Relaxed structures from a DFT study of interstitial Na at the antiphase boundary on (110) in GaP (F-43m); after sliding sideways from the ideal structure

They can include metastable forms, forms that only their symmetry keeps from distorting, and reference structures, such as a clean host or a free molecule. Many lattices were held, and may come from another functional. Learned potentials proposed many of the starting structures, and made any amorphous part.

A periodic cell with the fault and a point defect at one site (108 Ga, 1 Na and 108 P atoms, charge +1), relaxed in r2SCAN:
217
Lattice="0 10.9329 0 -11.5961 0 0 0 0 34.8195" pbc="T T T"
P -11.594 4.305 0.938
P -7.728 4.305 0.938
P -3.863 4.305 0.938
P -11.594 9.771 0.938
P -7.728 9.771 0.937
P -3.863 9.772 0.938
Ga -9.661 2.942 0.952
Ga -5.796 2.941 0.953
Ga -1.93 2.941 0.953
Ga -9.661 8.408 0.953
Ga -5.796 8.408 0.953
Ga -1.931 8.408 0.953
Ga -7.729 0.208 2.854
Ga -3.864 0.208 2.855
Ga 0.001 0.208 2.854
P -9.662 1.571 2.893
P -5.797 1.572 2.896
P -1.932 1.572 2.896
Ga -7.73 5.676 2.853
Ga -3.864 5.675 2.854
Ga 0.001 5.676 2.853
P -9.662 7.039 2.896
P -5.797 7.039 2.896
P -1.932 7.039 2.896
Ga -9.663 2.959 4.818
Ga -5.798 2.958 4.824
Ga -1.932 2.958 4.824
P -7.73 4.315 4.774
P -3.865 4.314 4.775
P 0 4.315 4.774
Ga -9.663 8.423 4.825
Ga -5.797 8.423 4.824
Ga -1.933 8.423 4.824
P -7.73 9.78 4.775
P -3.865 9.781 4.776
P 0 9.78 4.775
P -9.665 1.502 6.734
P -5.8 1.504 6.745
P -1.933 1.504 6.745
P -9.665 6.968 6.746
P -5.798 6.969 6.745
P -1.935 6.969 6.745
Ga -7.731 0.088 6.777
Ga -3.867 0.09 6.779
Ga -0.002 0.088 6.778
Ga -7.731 5.554 6.778
Ga -3.867 5.552 6.78
Ga -0.002 5.554 6.778
Ga -7.73 4.006 8.62
Ga -3.867 4.006 8.622
Ga -0.006 4.006 8.62
Ga -7.732 9.472 8.618
Ga -3.868 9.478 8.621
Ga -0.003 9.471 8.619
P -9.666 2.59 8.654
P -5.8 2.588 8.669
P -1.935 2.588 8.669
P -9.665 8.057 8.667
P -5.798 8.06 8.665
P -1.938 8.06 8.665
Ga -9.667 1.12 10.538
Ga -5.801 1.133 10.576
Ga -1.936 1.133 10.577
P -3.869 5.242 10.639
P -7.728 5.256 10.63
P -0.009 5.256 10.63
Ga -9.667 6.606 10.577
Ga -5.794 6.608 10.572
Ga -1.943 6.608 10.572
P -7.732 10.705 10.638
P -3.869 10.708 10.643
P -0.005 10.705 10.638
P -9.667 2.583 12.43
P -5.803 2.512 12.521
P -1.936 2.512 12.521
Ga -7.706 3.912 12.547
Ga -3.869 3.873 12.547
Ga -0.032 3.912 12.547
P -9.667 7.982 12.526
P -5.798 7.982 12.523
P -1.94 7.982 12.523
Ga -7.733 9.343 12.55
Ga -0.006 9.343 12.55
Ga -3.869 9.352 12.56
Ga -9.667 1.26 14.318
Ga -5.789 6.591 14.44
Ga -1.949 6.591 14.44
Ga -5.792 1.164 14.472
Ga -1.946 1.164 14.472
P -7.734 5.249 14.493
P -3.869 5.221 14.482
P -0.004 5.249 14.493
Ga -9.667 6.614 14.462
P -7.72 10.715 14.481
P -3.869 10.718 14.49
P -0.018 10.714 14.481
P -9.667 2.54 16.427
P -5.802 2.514 16.426
P -1.936 2.513 16.426
Ga -7.721 3.895 16.426
Ga -3.869 3.88 16.425
Ga -0.017 3.895 16.426
P -5.719 7.906 16.426
P -2.018 7.906 16.426
P -9.666 7.961 16.426
Ga -7.583 9.244 16.427
Ga -0.153 9.243 16.427
Ga -3.868 9.379 16.426
Na -9.665 10.728 16.431
Ga -5.792 1.164 18.38
Ga -1.946 1.164 18.38
P -7.733 5.249 18.359
P -3.868 5.221 18.369
P -0.003 5.249 18.359
Ga -9.666 6.613 18.39
Ga -5.788 6.59 18.412
Ga -1.948 6.59 18.412
P -7.718 10.715 18.374
P -3.868 10.718 18.362
P -0.019 10.715 18.373
Ga -9.667 1.261 18.538
P -5.801 2.512 20.331
P -1.934 2.512 20.332
Ga -7.704 3.913 20.305
Ga -3.867 3.873 20.304
Ga -0.031 3.912 20.306
P -9.665 7.981 20.326
P -5.796 7.981 20.329
P -1.938 7.982 20.329
Ga -7.73 9.342 20.303
Ga -0.003 9.342 20.303
Ga -3.867 9.352 20.292
P -9.665 2.584 20.425
P -3.866 5.241 22.213
P -7.725 5.256 22.223
P -0.007 5.256 22.223
P -7.729 10.705 22.214
P -3.866 10.707 22.209
P -0.002 10.704 22.214
Ga -9.664 1.119 22.314
Ga -5.798 1.133 22.276
Ga -1.933 1.132 22.276
Ga -9.664 6.606 22.275
Ga -5.791 6.608 22.28
Ga -1.94 6.608 22.28
P -9.663 2.59 24.198
P -5.797 2.588 24.183
P -1.933 2.587 24.183
Ga -7.727 4.005 24.233
Ga -3.864 4.006 24.23
Ga -0.003 4.005 24.233
P -9.662 8.056 24.185
P -5.794 8.06 24.187
P -1.935 8.059 24.188
Ga -7.729 9.471 24.233
Ga -3.865 9.478 24.231
Ga 0.001 9.471 24.234
Ga -11.595 0.088 26.074
Ga -7.729 0.088 26.074
Ga -3.864 0.09 26.072
P -9.662 1.502 26.118
P -5.797 1.504 26.107
P -1.93 1.504 26.107
Ga -11.595 5.554 26.073
Ga -7.728 5.554 26.073
Ga -3.863 5.553 26.072
P -9.662 6.968 26.107
P -5.795 6.969 26.107
P -1.932 6.969 26.108
Ga -9.661 2.959 28.033
Ga -5.796 2.958 28.027
Ga -1.93 2.958 28.027
Ga -9.661 8.423 28.027
Ga -5.795 8.424 28.027
Ga -1.931 8.424 28.027
P -11.594 4.316 28.078
P -7.728 4.316 28.078
P -3.863 4.315 28.077
P -11.594 9.78 28.077
P -7.728 9.78 28.077
P -3.863 9.782 28.076
Ga -11.593 0.208 29.998
Ga -7.727 0.208 29.998
Ga -3.862 0.209 29.997
P -9.66 1.572 29.958
P -5.795 1.572 29.955
P -1.93 1.572 29.955
Ga -11.593 5.676 29.999
Ga -7.727 5.676 29.998
Ga -3.862 5.675 29.998
P -9.66 7.039 29.956
P -5.795 7.039 29.956
P -1.93 7.039 29.956
Ga -9.66 2.942 31.9
Ga -5.795 2.942 31.898
Ga -1.929 2.942 31.898
P -11.593 4.305 31.914
P -7.727 4.305 31.914
P -3.862 4.305 31.914
Ga -9.66 8.408 31.899
Ga -5.794 8.408 31.899
Ga -1.93 8.409 31.899
P -11.593 9.771 31.914
P -7.727 9.771 31.914
P -3.862 9.772 31.914
Ga -11.593 0.208 33.836
Ga -7.727 0.208 33.836
Ga -3.862 0.209 33.836
P -9.66 1.573 33.836
P -5.795 1.574 33.835
P -1.929 1.574 33.835
Ga -11.593 5.675 33.836
Ga -7.727 5.675 33.836
Ga -3.862 5.674 33.836
P -9.66 7.04 33.835
P -5.795 7.04 33.835
P -1.93 7.04 33.835

A periodic cell with the fault and a point defect at one site (108 Ga, 1 Na and 108 P atoms, charge +1), relaxed in r2SCAN:
217
Lattice="0 10.9329 0 -11.5961 0 0 0 0 34.8195" pbc="T T T"
P -7.73 4.298 0.938
P -3.865 4.298 0.938
P 0.001 4.299 0.938
P -7.73 9.765 0.938
P -3.865 9.765 0.938
P 0.001 9.764 0.937
Ga -9.663 2.936 0.953
Ga -5.797 2.935 0.953
Ga -1.932 2.936 0.953
Ga -9.663 8.402 0.953
Ga -5.797 8.402 0.953
Ga -1.932 8.402 0.953
Ga -7.731 0.203 2.854
Ga -3.865 0.203 2.853
Ga 0 0.203 2.851
P -9.663 1.566 2.895
P -5.798 1.566 2.896
P -1.932 1.566 2.895
Ga -7.73 5.669 2.854
Ga -3.866 5.669 2.853
Ga 0 5.669 2.854
P -9.663 7.032 2.895
P -5.798 7.033 2.896
P -1.933 7.032 2.895
Ga -9.664 2.953 4.822
Ga -5.798 2.952 4.823
Ga -1.933 2.953 4.822
P -7.731 4.309 4.775
P -3.866 4.309 4.775
P 0 4.31 4.775
Ga -9.664 8.419 4.822
Ga -5.799 8.419 4.823
Ga -1.934 8.419 4.822
P -7.731 9.776 4.774
P -3.866 9.776 4.774
P 0 9.775 4.77
P -9.665 1.499 6.741
P -5.799 1.497 6.743
P -1.934 1.499 6.74
P -9.664 6.966 6.743
P -5.799 6.967 6.744
P -1.934 6.966 6.743
Ga -7.732 0.083 6.777
Ga -3.866 0.083 6.777
Ga -0.001 0.085 6.77
Ga -7.731 5.551 6.778
Ga -3.867 5.551 6.778
Ga -0.001 5.552 6.778
Ga -7.73 4.003 8.618
Ga -3.869 4.003 8.618
Ga -0.002 4.005 8.62
Ga -7.733 9.471 8.62
Ga -3.866 9.471 8.62
Ga -0.002 9.469 8.607
P -9.665 2.589 8.661
P -5.8 2.586 8.664
P -1.934 2.589 8.661
P -9.665 8.053 8.666
P -5.8 8.056 8.665
P -1.935 8.053 8.666
Ga -9.661 1.137 10.565
Ga -5.8 1.139 10.576
Ga -1.939 1.137 10.565
P -7.727 5.242 10.633
P -3.873 5.242 10.633
P -0.002 5.243 10.637
Ga -9.659 6.594 10.57
Ga -5.8 6.605 10.572
Ga -1.941 6.594 10.57
P -7.732 10.714 10.634
P -3.869 10.714 10.634
P -0.002 10.716 10.618
P -9.66 2.536 12.501
P -5.8 2.521 12.522
P -1.941 2.536 12.501
P -9.65 7.978 12.512
P -5.8 7.994 12.512
P -1.95 7.978 12.511
Ga -0.002 9.301 12.478
Ga -7.728 9.359 12.546
Ga -3.873 9.359 12.546
Ga -7.722 3.898 12.554
Ga -3.879 3.898 12.554
Ga -0.002 3.893 12.556
Ga -9.605 1.163 14.41
Ga -1.995 1.163 14.41
P -0.002 10.66 14.408
Ga -5.8 1.17 14.467
P -7.721 5.274 14.478
P -3.88 5.274 14.478
P -0.003 5.28 14.473
Ga -9.656 6.631 14.463
Ga -1.945 6.631 14.463
Ga -5.801 6.654 14.462
P -7.714 10.713 14.488
P -3.887 10.713 14.488
Na -0.001 1.164 16.432
P -5.8 2.52 16.427
P -9.578 2.594 16.428
P -2.021 2.594 16.427
Ga -7.66 3.963 16.427
Ga -3.939 3.963 16.427
Ga -0.002 3.991 16.427
P -9.645 7.972 16.427
P -5.8 7.995 16.427
P -1.955 7.972 16.427
Ga -0.002 9.274 16.428
Ga -7.729 9.365 16.427
Ga -3.872 9.365 16.427
Ga -9.604 1.163 18.446
Ga -5.799 1.171 18.388
Ga -1.995 1.163 18.446
P -7.72 5.275 18.376
P -3.88 5.274 18.376
P -0.002 5.281 18.38
Ga -9.655 6.632 18.39
Ga -1.945 6.632 18.39
Ga -5.8 6.654 18.392
P -7.713 10.712 18.366
P -3.887 10.712 18.366
P -0.002 10.659 18.45
P -5.799 2.522 20.332
Ga -7.72 3.899 20.3
Ga -3.878 3.899 20.3
Ga -0.001 3.894 20.297
P -9.649 7.978 20.343
P -5.799 7.994 20.342
P -1.949 7.978 20.343
Ga -7.726 9.359 20.308
Ga -3.872 9.359 20.308
P -9.658 2.537 20.353
P -1.94 2.537 20.353
Ga -0.001 9.3 20.378
P -7.725 5.242 22.221
P -3.871 5.242 22.221
P 0 5.244 22.216
P -7.73 10.715 22.219
P -3.867 10.715 22.219
P 0 10.717 22.237
Ga -9.659 1.138 22.289
Ga -5.798 1.14 22.278
Ga -1.937 1.138 22.289
Ga -9.657 6.594 22.284
Ga -5.798 6.606 22.282
Ga -1.939 6.594 22.284
P -9.663 2.59 24.192
P -5.798 2.587 24.189
P -1.932 2.59 24.192
Ga -7.728 4.003 24.236
Ga -3.868 4.003 24.236
Ga 0 4.006 24.233
P -9.663 8.054 24.188
P -5.798 8.057 24.188
P -1.932 8.054 24.188
Ga -7.731 9.472 24.234
Ga -3.864 9.472 24.234
Ga 0 9.469 24.247
Ga -7.731 0.084 26.076
Ga -3.864 0.084 26.076
Ga 0.001 0.085 26.084
P -9.663 1.5 26.113
P -5.797 1.498 26.11
P -1.932 1.5 26.113
Ga -7.729 5.552 26.076
Ga -3.865 5.552 26.075
Ga 0.001 5.553 26.075
P -9.662 6.967 26.11
P -5.797 6.967 26.109
P -1.932 6.966 26.11
Ga -9.662 2.954 28.031
Ga -5.797 2.952 28.029
Ga -1.932 2.954 28.031
Ga -9.662 8.419 28.031
Ga -5.797 8.419 28.03
Ga -1.932 8.419 28.03
P -11.595 4.31 28.078
P -7.729 4.31 28.078
P -3.865 4.31 28.078
P -11.595 9.776 28.084
P -7.73 9.776 28.079
P -3.864 9.776 28.079
Ga -11.595 0.204 30.003
Ga -7.729 0.203 30
Ga -3.864 0.203 30
P -9.662 1.567 29.958
P -5.797 1.567 29.957
P -1.932 1.567 29.958
Ga -11.595 5.669 29.999
Ga -7.729 5.669 30
Ga -3.864 5.669 30
P -9.662 7.033 29.957
P -5.797 7.033 29.957
P -1.932 7.033 29.957
Ga -9.662 2.936 31.9
Ga -5.797 2.936 31.9
Ga -1.932 2.936 31.9
P -11.595 4.299 31.915
P -7.729 4.299 31.916
P -3.864 4.299 31.916
Ga -9.662 8.402 31.9
Ga -5.797 8.402 31.9
Ga -1.932 8.402 31.9
P -11.595 9.765 31.917
P -7.73 9.765 31.915
P -3.864 9.765 31.915
Ga -7.73 0.202 33.836
Ga -3.865 0.202 33.836
Ga 0.001 0.202 33.836
P -9.663 1.567 33.836
P -5.797 1.567 33.836
P -1.932 1.567 33.836
Ga -7.73 5.669 33.836
Ga -3.865 5.669 33.836
Ga 0.001 5.669 33.836
P -9.662 7.033 33.836
P -5.797 7.034 33.836
P -1.932 7.033 33.836

A periodic cell with the fault and a point defect at one site (108 Ga, 1 Na and 108 P atoms, charge +1), relaxed in r2SCAN:
217
Lattice="0 10.9329 0 -11.5961 0 0 0 0 34.8195" pbc="T T T"
Ga -9.666 2.946 0.976
Ga -5.8 2.946 0.976
Ga -1.936 2.946 0.976
P -7.734 4.309 0.954
P -3.868 4.31 0.952
P -0.003 4.309 0.954
Ga -9.666 8.413 0.977
Ga -5.801 8.413 0.976
Ga -1.935 8.413 0.976
P -7.733 9.776 0.953
P -3.868 9.776 0.954
P -0.003 9.776 0.952
Ga -7.734 0.213 2.875
Ga -3.869 0.213 2.876
Ga -0.004 0.213 2.875
P -9.667 1.576 2.912
P -5.802 1.577 2.913
P -1.936 1.577 2.913
Ga -7.734 5.679 2.876
Ga -3.869 5.679 2.875
Ga -0.004 5.679 2.876
P -9.667 7.042 2.912
P -5.802 7.043 2.913
P -1.936 7.043 2.913
Ga -9.667 2.961 4.848
Ga -5.802 2.962 4.848
Ga -1.937 2.962 4.848
P -7.735 4.318 4.792
P -3.869 4.319 4.791
P -0.004 4.318 4.792
Ga -9.667 8.428 4.846
Ga -5.802 8.428 4.848
Ga -1.937 8.428 4.848
P -7.735 9.785 4.791
P -3.869 9.785 4.792
P -0.004 9.785 4.791
Ga -7.735 0.092 6.799
Ga -3.87 0.092 6.8
Ga -0.005 0.092 6.8
P -9.668 1.507 6.761
P -5.803 1.507 6.761
P -1.938 1.507 6.761
Ga -7.735 5.558 6.8
Ga -3.87 5.559 6.8
Ga -0.005 5.558 6.8
P -9.668 6.973 6.759
P -5.803 6.974 6.761
P -1.937 6.974 6.761
Ga -7.737 4.012 8.642
Ga -3.871 4.013 8.642
Ga -0.006 4.012 8.642
Ga -7.736 9.478 8.641
Ga -3.871 9.478 8.642
Ga -0.006 9.478 8.641
P -9.669 2.597 8.682
P -5.803 2.597 8.682
P -1.939 2.597 8.682
P -9.669 8.063 8.68
P -5.804 8.063 8.682
P -1.938 8.063 8.682
Ga -9.668 1.143 10.595
Ga -5.802 1.143 10.594
Ga -1.938 1.144 10.594
Ga -9.668 6.608 10.59
Ga -5.803 6.609 10.594
Ga -1.937 6.609 10.595
P -7.735 10.72 10.65
P -0.005 10.72 10.65
P -7.735 5.252 10.651
P -3.87 5.253 10.651
P -0.004 5.252 10.651
P -3.87 10.719 10.651
P -9.667 2.529 12.532
P -5.8 2.53 12.53
P -1.937 2.53 12.53
P -9.666 7.997 12.522
P -5.801 7.996 12.53
P -1.936 7.996 12.53
Ga -7.733 3.892 12.567
Ga -3.869 3.895 12.567
Ga -0.004 3.892 12.567
Ga -7.733 9.361 12.564
Ga -3.868 9.36 12.567
Ga -0.004 9.36 12.564
Ga -9.665 1.159 14.467
Ga -5.798 1.161 14.465
Ga -1.936 1.161 14.465
P -7.732 5.264 14.49
P -3.867 5.267 14.49
P -0.002 5.263 14.49
Ga -9.665 6.626 14.451
Ga -5.8 6.629 14.466
Ga -1.934 6.629 14.466
P -7.731 10.731 14.488
P -3.867 10.729 14.491
P -0.003 10.731 14.488
P -9.663 2.528 16.413
P -5.794 2.532 16.408
P -1.937 2.532 16.408
Ga -7.73 3.891 16.404
Ga -3.865 3.9 16.405
Ga -0.001 3.891 16.404
P -9.663 8 16.389
P -5.797 7.994 16.414
P -1.934 7.994 16.415
Ga -7.727 9.362 16.402
Ga -3.865 9.361 16.408
Ga -0.004 9.362 16.402
Ga -9.662 1.167 18.349
Ga -5.789 1.17 18.34
Ga -1.938 1.17 18.34
P -7.727 5.257 18.336
P -3.864 5.261 18.341
P -0.001 5.257 18.336
Ga -9.662 6.61 18.293
Ga -5.796 6.624 18.345
Ga -1.931 6.624 18.345
P -7.722 10.744 18.324
P -3.863 10.729 18.338
P -0.006 10.744 18.324
P -9.66 8.067 20.181
Ga -3.862 9.347 20.243
Ga -7.695 9.391 20.239
Ga -0.029 9.391 20.239
P -9.66 2.528 20.306
P -5.792 2.526 20.301
P -1.932 2.527 20.301
Ga -11.594 3.89 20.254
Ga -7.726 3.89 20.254
Ga -3.862 3.895 20.258
P -5.795 7.987 20.297
P -1.929 7.987 20.297
Ga -9.66 6.726 22.047
Ga -9.659 1.145 22.235
Ga -5.782 1.111 22.204
Ga -1.939 1.111 22.203
P -3.861 5.244 22.191
P -7.719 5.254 22.183
P -0.004 5.254 22.184
Ga -5.784 6.618 22.238
Ga -1.938 6.617 22.238
P -11.589 10.713 22.186
P -7.729 10.713 22.187
P -3.861 10.683 22.177
P -5.711 2.51 24.169
P -2.012 2.509 24.168
P -9.659 2.575 24.181
Ga -7.551 3.919 24.226
Ga -0.172 3.918 24.226
Ga -3.861 4.027 24.213
Na -9.66 5.328 24.177
P -9.658 8.104 24.155
P -5.791 8.057 24.168
P -1.929 8.057 24.168
Ga -7.708 9.494 24.208
Ga -3.86 9.477 24.208
Ga -0.012 9.494 24.208
Ga -11.592 0.081 26.07
Ga -7.725 0.082 26.069
Ga -3.86 0.054 26.083
P -9.659 1.5 26.11
P -5.781 1.484 26.125
P -1.939 1.485 26.125
Ga -7.646 5.549 26.115
Ga -0.075 5.549 26.116
Ga -3.86 5.552 26.075
P -9.658 7.013 26.133
P -5.768 6.995 26.107
P -1.953 6.995 26.107
Ga -9.659 2.948 28.034
Ga -5.783 2.95 28.043
Ga -1.939 2.95 28.043
P -7.721 4.305 28.099
P -3.861 4.32 28.084
P -0.001 4.305 28.099
Ga -9.659 8.449 28.081
Ga -5.792 8.425 28.05
Ga -1.93 8.424 28.05
P -7.721 9.788 28.083
P -3.861 9.777 28.098
P -0.001 9.788 28.084
Ga -11.594 0.211 30.013
Ga -7.727 0.211 30.013
Ga -3.863 0.207 30.02
P -9.661 1.575 29.967
P -5.793 1.572 29.971
P -1.932 1.572 29.971
Ga -7.725 5.674 30.02
Ga -3.863 5.674 30.015
Ga 0 5.674 30.02
P -9.66 7.035 29.977
P -5.795 7.038 29.971
P -1.93 7.038 29.971
Ga -9.662 2.943 31.918
Ga -5.796 2.944 31.919
Ga -1.932 2.944 31.919
P -11.595 4.306 31.931
P -7.73 4.306 31.932
P -3.864 4.308 31.929
Ga -9.662 8.412 31.923
Ga -5.798 8.41 31.919
Ga -1.931 8.41 31.919
P -7.73 9.775 31.927
P -3.864 9.772 31.932
P 0.001 9.775 31.927
Ga -7.732 0.212 33.855
Ga -3.866 0.212 33.857
Ga -0.001 0.212 33.855
P -9.664 1.577 33.851
P -5.799 1.577 33.851
P -1.934 1.578 33.852
Ga -7.731 5.678 33.857
Ga -3.867 5.679 33.855
Ga -0.001 5.678 33.857
P -9.664 7.043 33.853
P -5.799 7.044 33.852
P -1.934 7.044 33.852

A periodic cell with the fault and a point defect at one site (108 Ga, 1 Na and 108 P atoms, charge +1), relaxed in r2SCAN:
217
Lattice="0 10.9329 0 -11.5961 0 0 0 0 34.8195" pbc="T T T"
P -7.708 4.329 0.942
P -3.865 4.304 0.942
P -0.022 4.329 0.942
P -7.646 9.711 0.944
P -0.084 9.71 0.944
P -3.865 9.778 0.942
Na -9.663 0.222 0.962
Ga -5.793 2.935 0.959
Ga -1.937 2.935 0.959
Ga -9.663 3.035 0.96
Ga -9.663 8.316 0.961
Ga -5.728 8.34 0.96
Ga -2.002 8.34 0.959
Ga -7.664 0.203 2.943
Ga -3.865 0.197 2.882
Ga -0.066 0.203 2.943
P -5.776 1.591 2.92
P -1.954 1.591 2.92
Ga -3.865 5.648 2.886
Ga -7.72 5.671 2.885
Ga -0.01 5.671 2.886
P -9.663 7.023 2.931
P -5.785 7.029 2.927
P -1.945 7.029 2.927
P -9.663 1.636 3.003
P -7.716 4.33 4.813
P -3.865 4.316 4.815
P -0.014 4.33 4.813
P -7.723 9.77 4.829
P -3.865 9.787 4.806
P -0.007 9.77 4.829
Ga -9.663 3.015 4.942
Ga -5.792 2.958 4.877
Ga -1.938 2.958 4.878
Ga -9.663 8.419 4.866
Ga -5.785 8.415 4.87
Ga -1.945 8.415 4.87
Ga -7.728 0.092 6.838
Ga -3.865 0.087 6.826
Ga -0.002 0.092 6.838
P -9.663 1.509 6.796
P -5.797 1.505 6.782
P -1.933 1.505 6.782
Ga -7.725 5.563 6.832
Ga -3.865 5.554 6.831
Ga -0.006 5.563 6.832
P -9.663 6.973 6.779
P -5.793 6.974 6.785
P -1.937 6.974 6.785
P -9.663 2.597 8.716
P -5.798 2.594 8.704
P -1.932 2.594 8.704
Ga -7.73 4.011 8.671
Ga -3.865 4.008 8.671
Ga 0 4.011 8.672
P -9.663 8.061 8.703
P -5.796 8.064 8.705
P -1.934 8.064 8.705
Ga -7.731 9.476 8.676
Ga -3.865 9.479 8.671
Ga 0.001 9.476 8.676
Ga -9.663 1.14 10.633
Ga -5.798 1.141 10.626
Ga -1.932 1.141 10.626
Ga -9.663 6.607 10.625
Ga -5.797 6.608 10.626
Ga -1.933 6.608 10.626
P -7.73 5.251 10.674
P -3.865 5.25 10.673
P -0.001 5.251 10.674
P -7.731 10.717 10.677
P -3.865 10.719 10.674
P 0 10.717 10.677
P -9.663 2.528 12.555
P -5.798 2.527 12.552
P -1.933 2.527 12.552
Ga -7.73 3.891 12.596
Ga -3.865 3.891 12.595
Ga 0 3.891 12.596
P -9.663 7.993 12.551
P -5.797 7.993 12.552
P -1.933 7.993 12.552
Ga -7.73 9.356 12.597
Ga -3.865 9.358 12.595
Ga 0 9.356 12.597
Ga -9.663 1.157 14.498
Ga -5.798 1.157 14.496
Ga -1.933 1.158 14.496
P -7.73 5.261 14.51
P -3.865 5.261 14.51
P 0 5.261 14.51
Ga -9.663 6.624 14.496
Ga -5.798 6.624 14.496
Ga -1.933 6.624 14.496
P -7.731 10.727 14.511
P -3.865 10.728 14.51
P 0 10.727 14.511
P -9.664 2.526 16.431
P -5.798 2.526 16.43
P -1.933 2.526 16.43
Ga -7.731 3.891 16.432
Ga -3.865 3.891 16.432
Ga 0 3.891 16.432
P -9.664 7.992 16.43
P -5.798 7.993 16.431
P -1.933 7.993 16.431
Ga -7.731 9.357 16.433
Ga -3.865 9.358 16.432
Ga 0 9.358 16.433
Ga -9.664 1.158 18.368
Ga -5.798 1.158 18.369
Ga -1.933 1.158 18.368
P -7.731 5.262 18.351
P -3.866 5.261 18.351
P 0 5.262 18.351
Ga -9.664 6.624 18.369
Ga -5.798 6.624 18.369
Ga -1.933 6.624 18.369
P -7.731 10.728 18.351
P -3.866 10.728 18.351
P 0 10.728 18.351
P -9.664 2.528 20.308
P -5.798 2.528 20.309
P -1.933 2.527 20.309
Ga -7.731 3.892 20.268
Ga -3.866 3.891 20.269
Ga -0.001 3.892 20.268
P -9.664 7.994 20.309
P -5.798 7.994 20.309
P -1.933 7.994 20.309
Ga -7.731 9.358 20.268
Ga -3.866 9.358 20.269
Ga 0 9.358 20.268
Ga -9.664 1.142 22.236
Ga -5.799 1.142 22.239
Ga -1.933 1.142 22.239
P -7.731 5.252 22.187
P -3.866 5.252 22.187
P -0.001 5.252 22.187
Ga -9.664 6.609 22.239
Ga -5.798 6.609 22.239
Ga -1.934 6.609 22.239
P -7.731 10.718 22.187
P -3.866 10.718 22.188
P 0 10.718 22.187
P -9.664 2.598 24.151
P -5.799 2.597 24.156
P -1.933 2.597 24.156
Ga -7.731 4.012 24.191
Ga -3.866 4.012 24.192
Ga -0.001 4.012 24.191
P -9.664 8.063 24.157
P -5.798 8.063 24.156
P -1.934 8.063 24.156
Ga -7.731 9.478 24.191
Ga -3.866 9.479 24.193
Ga 0 9.478 24.191
Ga -7.731 0.093 26.031
Ga -3.866 0.094 26.033
Ga -0.001 0.093 26.03
Ga -7.73 5.559 26.033
Ga -3.866 5.558 26.034
Ga -0.001 5.559 26.033
P -9.664 1.509 26.072
P -5.799 1.509 26.078
P -1.933 1.509 26.078
P -9.664 6.974 26.079
P -5.798 6.975 26.078
P -1.934 6.975 26.078
Ga -9.664 2.965 27.973
Ga -5.799 2.962 27.987
Ga -1.933 2.962 27.987
P -7.73 4.321 28.048
P -3.866 4.318 28.047
P -0.001 4.321 28.048
Ga -9.664 8.427 27.987
Ga -5.796 8.431 27.985
Ga -1.936 8.431 27.985
P -7.731 9.785 28.043
P -3.866 9.789 28.047
P 0 9.785 28.043
P -9.664 1.574 29.909
P -5.797 1.575 29.928
P -1.934 1.575 29.928
P -9.664 7.044 29.931
P -5.793 7.046 29.925
P -1.938 7.046 29.925
Ga -7.727 0.211 29.953
Ga -3.866 0.209 29.963
Ga -0.004 0.211 29.953
Ga -7.724 5.686 29.958
Ga -3.866 5.675 29.96
Ga -0.007 5.686 29.958
Ga -9.663 2.996 31.792
Ga -5.793 2.94 31.861
Ga -1.938 2.94 31.861
P -7.717 4.319 31.886
P -3.865 4.303 31.885
P -0.014 4.319 31.886
Ga -9.663 8.404 31.871
Ga -5.787 8.4 31.868
Ga -1.944 8.4 31.868
P -7.725 9.761 31.875
P -3.865 9.776 31.895
P -0.006 9.761 31.875
P -9.663 1.639 33.74
Ga -7.67 0.202 33.766
Ga -3.865 0.197 33.819
Ga -0.06 0.202 33.766
P -5.779 1.589 33.823
P -1.951 1.589 33.823
Ga -3.865 5.647 33.814
Ga -7.721 5.67 33.816
Ga -0.009 5.67 33.816
P -9.663 7.024 33.812
P -5.785 7.029 33.814
P -1.945 7.029 33.814
